Relaxed point defects in TiNiPd2 (P63/mmc)

Each is one defect in a periodic cell, named by the atoms that it adds and removes. Nearby atoms may have rearranged, and its site needn't be the most stable one. Unless it was free, the lattice is the bulk crystal's, which may come from another functional.

One Ni vacancy (Ni17Pd36Ti18), relaxed in r2SCAN:
71
Lattice="-8.095 -4.6736 0 8.095 -4.6736 0 0 0 13.072" pbc="T T T"
Pd -6.739 -3.896 1.12
Pd -4.046 -3.884 1.131
Pd 4.046 -3.884 1.131
Pd 6.739 -3.896 1.12
Pd 0 -1.575 1.134
Pd -2.684 -6.232 1.152
Pd 2.684 -6.232 1.152
Pd -1.329 -3.9 1.172
Pd 1.329 -3.9 1.172
Ti -5.393 -6.225 1.299
Ti 5.393 -6.225 1.299
Ti 0 -6.219 1.398
Ti 0 -9.341 3.268
Ni -1.38 -7.077 3.268
Ni 1.38 -7.077 3.268
Ni -5.371 -4.67 3.268
Ni 5.371 -4.67 3.268
Ti -2.692 -4.643 3.268
Ti 2.692 -4.643 3.268
Ni -4.045 -2.337 3.268
Ni -1.37 -2.278 3.268
Ni 1.37 -2.278 3.268
Ni 4.045 -2.337 3.268
Ti 0 -6.219 5.138
Ti -5.393 -6.225 5.237
Ti 5.393 -6.225 5.237
Pd -2.684 -6.232 5.384
Pd 2.684 -6.232 5.384
Pd -6.739 -3.896 5.416
Pd -4.046 -3.884 5.405
Pd -1.329 -3.9 5.364
Pd 1.329 -3.9 5.364
Pd 4.046 -3.884 5.405
Pd 6.739 -3.896 5.416
Pd 0 -1.575 5.402
Pd 0 -7.779 7.67
Pd -4.05 -5.46 7.668
Pd -1.339 -5.455 7.658
Pd 1.339 -5.455 7.658
Pd 4.05 -5.46 7.668
Pd -2.696 -3.113 7.674
Pd 2.696 -3.113 7.674
Pd -1.355 -0.784 7.681
Pd 1.355 -0.784 7.681
Ti -5.397 -3.115 7.83
Ti 0 -3.12 7.832
Ti 5.397 -3.115 7.83
Ti 0 -9.341 9.804
Ni -1.352 -7.007 9.804
Ni 1.352 -7.007 9.804
Ni -5.389 -4.672 9.804
Ti -2.686 -4.683 9.804
Ni 0 -4.68 9.804
Ti 2.686 -4.683 9.804
Ni 5.389 -4.672 9.804
Ni -4.052 -2.341 9.804
Ni -1.345 -2.346 9.804
Ni 1.345 -2.346 9.804
Ni 4.052 -2.341 9.804
Ti -5.397 -3.115 11.778
Ti 0 -3.12 11.776
Ti 5.397 -3.115 11.778
Pd 0 -7.779 11.938
Pd -4.05 -5.46 11.94
Pd -1.339 -5.455 11.95
Pd 1.339 -5.455 11.95
Pd 4.05 -5.46 11.94
Pd -2.696 -3.113 11.934
Pd 2.696 -3.113 11.934
Pd -1.355 -0.784 11.927
Pd 1.355 -0.784 11.927
